Relaxed structures from a DFT study of an O vacancy near the interface of amorphous Al2O3 on amorphous InGa3Zn2O8

They can include metastable forms and reference structures, such as a clean host or a free molecule. Learned potentials proposed many of the starting structures, and made any amorphous part.

A periodic cell (Al52Ga30In10O157Zn20, charge +1, net moment 1 μB), relaxed in r2SCAN:
269
Lattice="11 0 0 0 11 0 0 0 25.3497" pbc="T T T"
Ga 8.366 3.921 0.238
O 7.886 9.408 0.22
O 0.299 9.925 0.276
In 2.514 3.918 0.463
Zn 7.628 0.373 0.742
Zn 3.623 0.686 0.713
O 5.586 7.201 0.689
Ga 9.599 9.106 0.936
Ga 5.539 5.24 0.967
Ga 3.457 7.361 1.002
O 8.969 5.472 1.146
O 5.802 3.209 1.21
O 3.686 5.484 1.169
O 1.533 7.747 1.202
In 0.007 6.204 1.29
O 8.981 2.819 1.599
O 3.01 2.3 1.682
Zn 10.922 2.866 1.723
O 3.315 10.089 1.714
O 0.386 0.99 1.782
Zn 1.458 9.724 1.908
O 9.003 10.575 2.13
O 6.277 0.354 2.158
O 0.816 4.45 2.317
O 9.869 7.81 2.331
Ga 6.035 2.093 2.615
O 6.022 5.517 2.79
Zn 8.305 6.415 2.751
O 3.951 7.825 2.78
O 7.253 8.018 3.039
Ga 10.302 0.379 3.178
Zn 8.694 3.676 3.272
Ga 5.637 7.287 3.338
Ga 3.872 9.852 3.44
Ga 2.825 2.006 3.459
In 7.293 10.024 3.46
O 0.39 9.831 3.601
O 0.953 6.71 3.828
O 7.289 2.447 3.92
O 4.649 2.532 3.861
Zn 4.784 4.568 3.888
Ga 10.722 8.07 3.961
O 2.877 0.331 4.114
Ga 1.282 4.806 4.072
O 10.016 1.882 4.261
O 8.733 5.255 4.281
Zn 2.797 7.131 4.297
O 5.433 9.781 4.404
O 1.761 2.944 4.582
O 3.12 5.216 4.664
O 8.685 10.69 4.907
O 2.97 8.896 5.03
Zn 1.624 10.325 5.115
Ga 8.319 1.533 5.194
O 5.204 7.221 5.16
Ga 5.474 2.442 5.565
O 5.908 4.244 5.6
O 10.081 8.009 5.648
Zn 10.71 2.919 5.845
O 0.535 4.711 5.816
Ga 4.637 8.847 5.964
O 6.663 1.151 6.106
In 7.83 5.003 6.184
Zn 4.833 5.835 6.377
O 8.757 2.887 6.474
In 2.447 3.861 6.524
Zn 10.775 6.331 6.604
O 4.026 2.393 6.735
In 9.13 9.57 6.676
O 0.642 10.306 6.72
O 4.533 10.442 7.009
O 7.095 9.152 7.196
O 0.95 2.451 7.416
Ga 6.324 10.806 7.357
O 9.204 5.759 7.482
O 1.356 7.045 7.51
Zn 1.641 0.642 7.642
O 6.351 5.974 7.617
O 3.684 5.058 7.729
O 4.254 8.03 7.749
Ga 0.897 8.755 7.785
O 8.842 0.257 8.044
Ga 4.443 1.891 8.45
In 8.015 2.219 8.426
O 10.141 8.869 8.464
Zn 2.958 6.707 8.628
O 6.118 1.131 8.696
In 6.219 7.79 8.738
Ga 3.887 9.743 8.683
O 3.126 0.726 8.923
Ga 5.459 4.795 8.911
O 2.079 9.427 8.987
O 7.131 3.976 9.133
Ga 0.357 2.69 9.184
Zn 8.793 5.128 9.23
O 9.643 3.217 9.495
O 4.51 3.257 9.676
O 5.483 9.634 9.673
Ga 9.561 10.905 9.748
O 0.205 0.871 9.785
O 1.636 3.89 9.788
O 4.896 6.284 9.895
O 7.837 7.218 9.934
Ga 9.556 7.847 9.866
O 10.198 6.21 10.34
Zn 1.849 10.995 10.326
Zn 6.272 0.21 10.555
O 8.175 0.964 10.558
O 2.353 6.914 10.705
Ga 3.081 3.262 10.811
O 9.757 9.428 10.95
In 0.886 5.379 11.115
O 2.964 9.868 11.385
In 9.093 2.605 11.551
Ga 4.229 6.431 11.619
O 2.397 1.764 11.652
Zn 7.687 6.281 11.666
Ga 2.191 8.356 11.925
O 5.235 1.086 11.995
O 0.011 3.448 11.981
O 3.422 4.679 11.989
O 8.204 4.472 12.12
O 5.922 6.871 12.355
Zn 3.585 0.252 12.549
Ga 0.942 1.52 12.836
Ga 9.773 9.025 12.753
O 10.133 1.116 12.855
O 0.578 8.267 12.932
O 8.391 7.793 12.957
O 3.424 7.491 13.056
Ga 6.061 1.95 13.323
O 0.807 5.533 13.275
Ga 6.605 8.228 13.415
O 1.857 0.063 13.576
O 7.896 2.186 13.608
Al 0.033 4.024 13.64
O 5.92 3.748 13.682
Zn 4.101 4.302 13.684
O 6.351 10.007 13.671
Al 7.78 4.112 13.783
Al 0.766 7 14.178
O 0.96 2.668 14.307
O 9.661 9.994 14.32
Ga 9.132 0.919 14.457
O 9.56 4.223 14.577
O 7.437 5.636 14.715
Al 3.714 7.55 14.855
O 5.409 1.383 15.043
O 4.191 5.72 15.08
O 5.761 7.642 15.08
O 10.359 7.221 15.187
O 3.302 9.33 15.158
Al 1.923 10.482 15.207
Al 6.259 10.807 15.204
O 2.065 6.822 15.312
O 3.304 3.471 15.513
Al 8.817 6.418 15.537
Al 5.88 5.844 15.56
Al 9.946 8.932 15.726
O 7.887 0.166 15.772
Al 1.734 2.623 15.908
Al 2.562 5.21 15.918
O 2.226 0.963 16.132
O 9.397 2.05 16.125
O 8.329 8.122 16.064
O 0.569 9.678 16.118
Al 4.839 2.695 16.157
O 0.847 4.278 16.171
Al 10.016 3.758 16.361
O 6.014 4.031 16.463
O 5.679 9.819 16.513
Al 6.638 8.273 16.677
O 8.89 5.109 16.843
Al 4.031 9.363 16.792
O 4.084 7.651 17.016
O 6.629 6.426 17.218
Al 8.256 1.036 17.269
Al 7.242 4.758 17.47
O 4.344 1.962 17.648
O 2.744 5.323 17.658
O 2.87 10.175 17.706
O 1.577 2.596 17.855
Al 1.108 9.594 17.881
Al 2.71 0.994 18.008
O 6.742 0.768 18.22
O 10.154 3.39 18.203
Al 2.98 7.004 18.21
O 1.478 7.896 18.237
Al 1.369 4.39 18.37
O 7.007 8.681 18.382
O 10.335 9.072 18.367
O 9.478 0.733 18.492
O 0.15 5.652 18.571
O 0.974 0.26 18.652
Al 10.952 1.838 18.657
Al 7.365 7.071 19.007
Al 10.844 7.383 19.008
O 7.628 4.643 19.131
Al 9.519 4.97 19.074
O 9.065 6.799 19.109
Al 5.248 1.619 19.186
Al 6.505 10.188 19.346
Al 9.559 10.227 19.462
O 3.516 0.93 19.684
O 4.876 9.379 19.653
O 3.586 6.836 19.831
O 6.087 6.473 20.046
O 5.998 2.96 20.149
O 1.995 4.305 20.106
O 0.548 1.957 20.329
O 8.038 10.056 20.261
O 5.886 0.516 20.533
Al 1.067 0.188 20.551
Al 6.228 4.73 20.56
O 2.155 9.744 20.573
O 0.291 7.441 20.715
Al 5.025 7.861 20.682
Al 3.846 10.435 20.687
O 9.912 4.673 20.762
Al 3.054 5.545 20.891
O 10.508 10.414 20.885
Al 1.429 3.081 21.299
O 4.479 4.645 21.409
Al 6.663 1.851 21.48
Al 1.812 8.177 21.579
O 6.388 8.529 21.643
Al 0.172 5.819 21.651
O 3.698 8.311 21.89
Al 7.697 9.578 21.942
O 8.334 2.382 21.97
O 7.27 4.93 22.046
O 1.939 6.307 22.006
Al 8.931 4.233 22.197
O 1.152 0.422 22.323
O 2.813 2.475 22.258
O 0.597 4.061 22.461
O 4.052 10.974 22.456
Al 4.238 3.434 22.689
Al 10.72 10.217 22.678
O 7.188 0.134 22.837
O 5.721 2.491 22.846
O 9.855 6.044 22.82
O 9.191 9.075 22.762
Al 2.627 0.86 23.078
O 0.908 8.852 23.058
O 5.067 6.428 23.363
Al 8.541 1.407 23.473
Al 6.642 5.816 23.467
Al 4.301 7.957 23.497
Al 5.48 10.845 23.55
Al 9.321 7.492 23.599
O 10.039 0.519 23.896
O 9.341 3.744 23.946
Al 0.102 3.994 24.119
O 7.649 7.142 24.078
O 5.477 9.182 24.151
O 4.115 3.534 24.44
O 2.968 8.044 24.638
O 2.19 0.582 24.722
Al 5.765 2.63 24.783
O 6.698 4.606 24.824
Al 1.144 8.406 24.808
O 5.154 0.913 24.895
O 7.581 1.941 24.868
O 0.975 5.205 25.027
O 10.357 7.725 25.015
O 0.584 2.619 25.109
Al 6.66 8.241 25.103
Al 0.484 0.78 25.266

A periodic cell (Al52Ga30In10O157Zn20, charge +2), relaxed in HSE06:
269
Lattice="11 0 0 0 11 0 0 0 25.3497" pbc="T T T"
O 7.862 9.353 0.204
Ga 8.317 3.935 0.271
O 0.266 9.895 0.282
In 2.513 3.894 0.435
O 5.557 7.174 0.583
Zn 7.511 0.283 0.658
Zn 3.575 0.674 0.702
Ga 5.524 5.239 0.941
Ga 9.574 9.079 0.932
Ga 3.444 7.337 0.974
O 3.673 5.465 1.121
O 8.942 5.504 1.088
O 5.822 3.203 1.198
In 10.984 6.191 1.249
O 1.518 7.715 1.169
O 8.99 2.87 1.613
O 2.983 2.301 1.686
Zn 10.934 2.873 1.708
O 3.276 10.101 1.745
O 0.346 0.989 1.765
Zn 1.434 9.675 1.901
O 8.982 10.537 2.126
O 6.283 0.354 2.176
O 0.764 4.484 2.337
O 9.877 7.787 2.325
Ga 6.054 2.094 2.611
Zn 8.292 6.408 2.738
O 3.957 7.813 2.736
O 6 5.541 2.755
O 7.243 8.017 3.019
Ga 10.278 0.368 3.15
Zn 8.695 3.657 3.312
Ga 5.628 7.306 3.34
Ga 2.84 2.021 3.471
Ga 3.865 9.884 3.452
In 7.297 10.015 3.451
O 0.373 9.831 3.598
O 7.283 2.434 3.941
O 4.667 2.55 3.851
Zn 4.798 4.584 3.886
O 0.96 6.737 3.871
Ga 10.71 8.073 3.965
O 2.884 0.357 4.142
Ga 1.284 4.834 4.074
O 10.012 1.85 4.271
O 8.701 5.258 4.281
Zn 2.816 7.142 4.265
O 5.439 9.753 4.378
O 1.771 2.969 4.577
O 3.127 5.224 4.649
O 8.649 10.675 4.926
O 2.981 8.91 5.005
Zn 1.615 10.318 5.107
Ga 8.324 1.518 5.211
O 5.184 7.224 5.152
Ga 5.508 2.463 5.549
O 5.93 4.269 5.594
O 10.067 8.033 5.654
O 0.551 4.722 5.818
Zn 10.719 2.933 5.851
Ga 4.635 8.852 5.954
O 6.671 1.17 6.129
In 7.827 5.007 6.19
Zn 4.837 5.849 6.395
O 8.771 2.882 6.472
In 2.464 3.872 6.506
Zn 10.782 6.346 6.608
O 4.071 2.447 6.725
In 9.13 9.579 6.692
O 0.647 10.305 6.723
O 4.567 10.441 6.983
O 7.122 9.173 7.239
O 0.977 2.494 7.431
Ga 6.337 10.818 7.375
O 9.197 5.758 7.457
O 6.338 6.004 7.64
O 1.317 7.08 7.566
Zn 1.559 0.652 7.716
O 3.655 5.087 7.719
O 4.256 8.049 7.755
Ga 0.885 8.789 7.83
O 8.862 0.283 8.045
Ga 4.463 1.919 8.431
In 8.046 2.229 8.436
O 10.131 8.948 8.518
Zn 2.947 6.724 8.649
O 6.138 1.159 8.7
Ga 3.898 9.777 8.653
In 6.205 7.813 8.763
O 3.162 0.735 8.869
Ga 5.475 4.822 8.931
O 2.098 9.471 8.985
O 7.147 3.989 9.071
Ga 0.386 2.743 9.2
Zn 8.811 5.145 9.219
O 9.662 3.224 9.482
O 4.513 3.286 9.65
O 5.495 9.683 9.641
O 0.27 0.881 9.696
Ga 9.617 10.926 9.736
O 1.652 3.942 9.812
O 4.899 6.291 9.934
Ga 9.524 7.918 9.917
O 7.818 7.279 9.962
Zn 1.942 0.049 10.338
O 10.178 6.27 10.292
O 8.243 1 10.55
Zn 6.309 0.248 10.553
O 2.327 6.92 10.73
Ga 3.106 3.325 10.818
O 9.764 9.483 11.002
In 0.835 5.441 11.099
O 2.975 9.862 11.412
O 2.462 1.748 11.556
In 9.151 2.616 11.58
Zn 7.713 6.319 11.707
Ga 4.288 6.418 11.688
O 10.976 3.579 11.913
O 3.528 4.663 12.034
Ga 2.213 8.349 11.963
O 5.346 1.04 12.071
O 8.193 4.47 12.085
O 5.972 6.957 12.373
Zn 3.692 0.201 12.575
O 10.309 1.142 12.825
Ga 1.108 1.519 12.837
Ga 9.805 9.104 12.829
O 8.454 7.838 12.997
O 0.609 8.353 13.001
O 3.46 7.491 13.068
O 0.747 5.649 13.226
Ga 6.181 1.906 13.406
Ga 6.676 8.26 13.493
O 1.997 0.095 13.629
O 8.033 2.167 13.642
Al 0.109 4.078 13.595
O 5.987 3.709 13.666
Al 7.832 4.109 13.761
Zn 4.107 4.161 13.757
O 6.554 10.049 13.787
O 1.324 2.875 14.036
Al 0.776 7.048 14.225
O 9.652 10.067 14.426
Ga 9.449 1.02 14.536
O 9.597 4.15 14.522
O 7.483 5.636 14.696
Al 3.754 7.529 14.877
O 5.446 1.367 15.098
O 4.219 5.694 15.068
O 5.793 7.619 15.099
O 10.363 7.25 15.237
O 3.398 9.319 15.182
O 2.105 6.803 15.316
Al 2.025 10.476 15.259
Al 6.414 10.868 15.294
Al 5.906 5.802 15.525
O 3.308 3.438 15.554
Al 8.807 6.466 15.573
O 10.509 1.994 15.823
Al 1.505 2.556 15.806
Al 9.985 8.951 15.814
O 7.972 0.565 15.921
Al 2.575 5.151 15.897
O 0.872 4.322 16.029
O 2.251 0.997 16.131
O 8.33 8.162 16.112
O 0.645 9.636 16.099
Al 4.793 2.656 16.218
Al 10.126 3.757 16.281
O 6.037 3.965 16.443
O 5.794 9.804 16.529
Al 6.634 8.211 16.748
O 8.923 5.084 16.781
Al 4.121 9.373 16.831
O 4.15 7.655 17.051
O 6.659 6.361 17.187
Al 7.28 4.694 17.406
Al 7.973 0.789 17.622
O 2.789 5.303 17.643
O 2.87 10.176 17.644
O 4.32 1.939 17.731
O 1.494 2.63 17.847
Al 1.141 9.547 17.859
Al 2.669 1.001 17.977
O 9.886 3.251 18.069
Al 3.014 6.982 18.197
O 1.485 7.837 18.23
O 10.33 9.002 18.293
O 6.512 0.539 18.416
Al 1.513 4.358 18.433
O 9.441 0.651 18.464
Al 10.9 1.81 18.534
O 0.175 5.497 18.55
O 6.968 8.534 18.49
O 0.936 0.226 18.587
Al 9.512 4.868 19.006
O 9.087 6.702 19.042
Al 7.356 6.887 19.03
Al 10.853 7.279 18.958
O 7.578 4.641 19.096
Al 5.143 1.488 19.297
Al 9.584 10.143 19.444
O 4.69 9.272 19.569
Al 6.399 9.901 19.637
O 3.376 0.883 19.721
O 3.56 6.741 19.835
O 6.057 6.373 20.1
O 0.489 1.939 20.241
O 6.031 2.8 20.211
O 2.033 4.243 20.152
O 8.071 10.165 20.267
Al 1.066 0.178 20.481
Al 6.202 4.601 20.568
Al 4.95 7.773 20.619
O 2.098 9.695 20.56
O 5.681 0.359 20.664
O 9.891 4.622 20.712
O 0.265 7.359 20.679
Al 3.799 10.369 20.71
O 10.537 10.342 20.846
Al 3.06 5.488 20.946
Al 1.391 2.993 21.279
O 6.389 8.693 21.296
O 4.473 4.542 21.422
Al 6.667 1.657 21.579
Al 0.154 5.752 21.618
Al 1.766 8.143 21.551
O 3.672 8.288 21.853
Al 7.706 9.633 21.936
O 8.335 2.349 21.967
O 7.263 4.861 22.034
O 1.909 6.271 22.01
Al 8.918 4.186 22.137
O 1.094 0.453 22.266
O 2.771 2.434 22.277
O 0.55 3.994 22.426
O 3.943 10.902 22.51
Al 10.708 10.226 22.643
Al 4.227 3.335 22.69
O 9.177 9.065 22.745
O 7.093 0.12 22.786
O 9.841 5.956 22.821
O 5.697 2.396 22.885
O 0.881 8.846 23.038
Al 2.554 0.821 23.073
O 5.086 6.458 23.209
Al 6.625 5.782 23.416
Al 4.266 7.942 23.463
Al 5.427 10.838 23.516
Al 8.743 1.712 23.581
Al 9.327 7.459 23.553
O 10.062 0.549 23.912
O 9.331 3.582 23.926
O 7.634 7.134 23.968
O 5.5 9.142 24.033
Al 0.101 3.96 24.095
O 4.11 3.481 24.44
O 2.955 8.037 24.619
O 2.143 0.542 24.717
Al 5.752 2.567 24.789
O 6.689 4.62 24.806
Al 1.12 8.398 24.787
O 5.165 0.84 24.937
O 7.57 1.933 24.89
O 0.956 5.163 25.014
O 10.342 7.701 24.982
Al 6.65 8.204 25.021
O 0.589 2.604 25.103
Al 0.455 0.756 25.273

A periodic cell (Al52Ga30In10O157Zn20, charge +1, net moment 1 μB), relaxed in HSE06:
269
Lattice="11 0 0 0 11 0 0 0 25.3497" pbc="T T T"
Ga 8.36 3.948 0.218
O 7.86 9.363 0.21
O 0.264 9.896 0.274
In 2.518 3.898 0.412
O 5.579 7.192 0.64
Zn 7.529 0.302 0.707
Zn 3.562 0.683 0.678
Ga 5.53 5.243 0.943
Ga 9.572 9.082 0.925
Ga 3.442 7.34 0.97
O 3.676 5.469 1.11
O 8.938 5.507 1.12
O 5.783 3.192 1.197
In 10.974 6.192 1.239
O 1.512 7.715 1.163
O 8.976 2.873 1.59
O 0.326 0.992 1.734
O 2.957 2.306 1.677
Zn 10.925 2.88 1.665
O 3.266 10.121 1.746
Zn 1.425 9.683 1.888
O 8.969 10.542 2.135
O 6.272 0.36 2.196
O 0.733 4.487 2.345
O 9.871 7.801 2.327
Ga 6.04 2.105 2.615
Zn 8.292 6.426 2.749
O 3.935 7.822 2.739
O 5.983 5.536 2.768
Ga 10.276 0.384 3.134
O 7.234 8.018 3.064
Zn 8.677 3.689 3.27
Ga 5.609 7.306 3.331
Ga 2.821 2.031 3.465
Ga 3.844 9.895 3.454
In 7.28 10.018 3.472
O 0.365 9.844 3.593
O 7.279 2.461 3.931
O 4.649 2.558 3.856
Zn 4.774 4.594 3.897
O 0.942 6.744 3.887
Ga 10.7 8.088 3.968
O 2.865 0.369 4.144
Ga 1.259 4.837 4.078
O 10.006 1.844 4.275
O 8.69 5.262 4.288
Zn 2.8 7.148 4.271
O 5.413 9.758 4.385
O 1.756 2.973 4.582
O 3.102 5.227 4.654
O 8.621 10.686 4.941
O 2.953 8.922 5.007
O 5.144 7.228 5.149
Zn 1.593 10.339 5.114
Ga 8.308 1.534 5.2
Ga 5.481 2.475 5.558
O 5.909 4.279 5.608
O 10.046 8.048 5.656
O 0.528 4.722 5.824
Zn 10.71 2.924 5.853
Ga 4.604 8.856 5.958
O 6.646 1.178 6.109
In 7.815 4.997 6.192
Zn 4.816 5.866 6.413
O 8.756 2.882 6.478
In 2.442 3.882 6.519
Zn 10.756 6.352 6.603
O 4.053 2.463 6.74
In 9.122 9.601 6.704
O 0.606 10.315 6.72
O 4.544 10.448 6.982
O 7.11 9.193 7.244
O 0.963 2.494 7.444
Ga 6.314 10.833 7.362
O 9.178 5.755 7.462
O 1.292 7.092 7.552
O 3.627 5.108 7.731
O 6.317 6.021 7.656
Zn 1.529 0.639 7.754
O 4.231 8.057 7.767
Ga 0.856 8.795 7.827
O 8.872 0.296 8.057
Ga 4.455 1.936 8.446
In 8.048 2.232 8.455
O 10.113 8.96 8.545
O 6.133 1.171 8.693
Zn 2.903 6.733 8.68
Ga 3.879 9.792 8.657
In 6.192 7.834 8.773
O 3.16 0.751 8.886
Ga 5.465 4.843 8.947
O 2.069 9.521 8.951
O 7.134 3.998 9.069
Ga 0.377 2.754 9.216
Zn 8.794 5.147 9.229
O 9.652 3.228 9.504
O 5.479 9.697 9.638
O 0.27 0.889 9.706
O 4.503 3.309 9.657
O 1.636 3.965 9.819
Ga 9.623 10.921 9.75
O 4.883 6.31 9.96
O 7.796 7.325 9.985
Ga 9.507 7.944 9.961
O 10.114 6.27 10.326
Zn 1.943 0.066 10.364
Zn 6.314 0.244 10.551
O 8.243 0.994 10.554
O 2.205 6.944 10.679
Ga 3.094 3.356 10.827
O 9.791 9.499 11.043
In 0.789 5.45 11.118
O 2.968 9.84 11.394
O 2.462 1.771 11.556
In 9.15 2.587 11.625
Zn 7.797 6.33 11.742
Ga 4.393 6.405 11.741
O 10.988 3.555 11.922
O 3.546 4.685 12.041
Ga 2.203 8.32 11.952
O 5.356 1.015 12.071
O 8.23 4.47 12.109
O 6.047 6.947 12.411
Zn 3.706 0.178 12.558
Ga 1.111 1.541 12.847
O 10.318 1.125 12.874
Ga 9.84 9.13 12.895
O 3.496 7.485 13.023
O 8.502 7.848 13.004
O 0.629 8.355 13.041
O 0.679 5.665 13.248
Ga 6.202 1.872 13.412
O 2.017 0.104 13.59
O 8.046 2.155 13.626
O 6.002 3.683 13.64
Al 0.093 4.072 13.603
Ga 6.739 8.257 13.551
Al 7.843 4.099 13.783
Zn 4.136 4.153 13.759
O 6.61 10.049 13.826
O 1.318 2.89 14.056
Al 0.735 7.053 14.278
O 9.681 10.05 14.507
Ga 9.456 0.994 14.61
O 9.606 4.094 14.55
O 7.509 5.619 14.724
Al 3.777 7.514 14.847
O 4.237 5.697 15.046
O 5.481 1.351 15.101
O 5.802 7.601 15.113
O 3.422 9.31 15.138
Al 2.054 10.475 15.21
O 2.123 6.794 15.287
O 10.362 7.245 15.344
Al 6.491 10.869 15.345
O 3.316 3.435 15.531
Al 5.924 5.77 15.58
Al 8.783 6.468 15.675
Al 1.525 2.546 15.824
O 8.026 0.58 15.944
O 10.558 1.982 15.881
Al 2.606 5.15 15.888
Al 9.992 8.962 15.973
O 2.298 0.986 16.094
O 0.902 4.318 16.092
O 8.303 8.169 16.125
O 0.714 9.632 16.057
Al 4.806 2.654 16.185
Al 10.144 3.74 16.31
O 5.951 4.027 16.406
O 5.807 9.795 16.536
O 8.957 5.053 16.827
Al 6.622 8.187 16.763
Al 4.137 9.375 16.783
O 4.152 7.66 17.042
O 6.724 6.3 17.185
Al 7.324 4.462 17.41
Al 7.963 1.23 17.598
O 2.791 5.318 17.633
O 2.922 10.192 17.635
O 4.356 1.943 17.699
O 1.575 2.596 17.835
Al 1.191 9.587 17.798
Al 2.72 1.017 17.953
O 10.097 3.346 18.134
O 10.285 9.065 18.111
Al 3.001 6.997 18.179
O 1.487 7.896 18.22
O 6.56 0.547 18.388
Al 1.466 4.361 18.361
O 9.424 0.77 18.461
Al 10.947 1.813 18.528
O 6.929 8.479 18.498
O 0.954 0.216 18.57
O 0.212 5.588 18.558
Al 10.857 7.334 18.931
Al 9.554 4.935 18.994
Al 7.351 6.797 18.963
O 9.107 6.758 19.015
O 7.597 4.726 19.114
Al 5.191 1.502 19.249
Al 9.559 10.216 19.334
Al 6.44 9.97 19.504
O 4.741 9.322 19.588
O 3.441 0.899 19.693
O 3.562 6.78 19.812
O 2.025 4.249 20.099
O 6.053 6.398 20.107
O 0.532 1.919 20.237
O 6.03 2.863 20.161
O 8.078 10.11 20.221
Al 1.064 0.162 20.461
Al 6.205 4.653 20.566
O 0.28 7.418 20.648
Al 4.982 7.812 20.608
O 2.14 9.715 20.559
O 5.759 0.412 20.664
O 9.884 4.65 20.71
Al 3.829 10.407 20.692
O 10.533 10.315 20.764
Al 3.052 5.498 20.888
Al 1.396 3.021 21.248
O 4.463 4.567 21.418
O 6.36 8.68 21.417
Al 6.653 1.76 21.504
Al 1.793 8.144 21.526
Al 0.147 5.791 21.578
O 3.681 8.26 21.855
Al 7.719 9.603 21.883
O 8.325 2.339 21.972
O 7.261 4.86 22.043
O 1.905 6.271 21.964
Al 8.928 4.182 22.155
O 1.086 0.41 22.251
O 2.764 2.429 22.254
O 0.551 4.006 22.407
O 3.969 10.916 22.489
Al 10.71 10.186 22.583
Al 4.215 3.344 22.673
O 9.184 9.057 22.709
O 7.193 0.119 22.831
O 9.864 6.025 22.778
O 5.695 2.403 22.86
Al 2.548 0.811 23.044
O 0.888 8.827 23.022
O 5.085 6.441 23.313
Al 6.636 5.778 23.433
Al 8.533 1.383 23.476
Al 9.328 7.474 23.544
Al 4.277 7.944 23.462
Al 5.447 10.84 23.505
O 10.026 0.481 23.863
O 9.322 3.739 23.931
O 7.644 7.13 23.995
Al 0.087 3.966 24.072
O 5.491 9.157 24.063
O 4.105 3.475 24.423
O 2.959 8.047 24.621
O 2.131 0.543 24.692
Al 5.754 2.575 24.784
O 6.685 4.606 24.821
Al 1.12 8.399 24.774
O 5.157 0.85 24.915
O 7.569 1.905 24.87
O 0.96 5.151 25.016
O 10.336 7.709 24.983
Al 6.648 8.207 25.029
O 0.56 2.593 25.068
Al 0.429 0.752 25.228
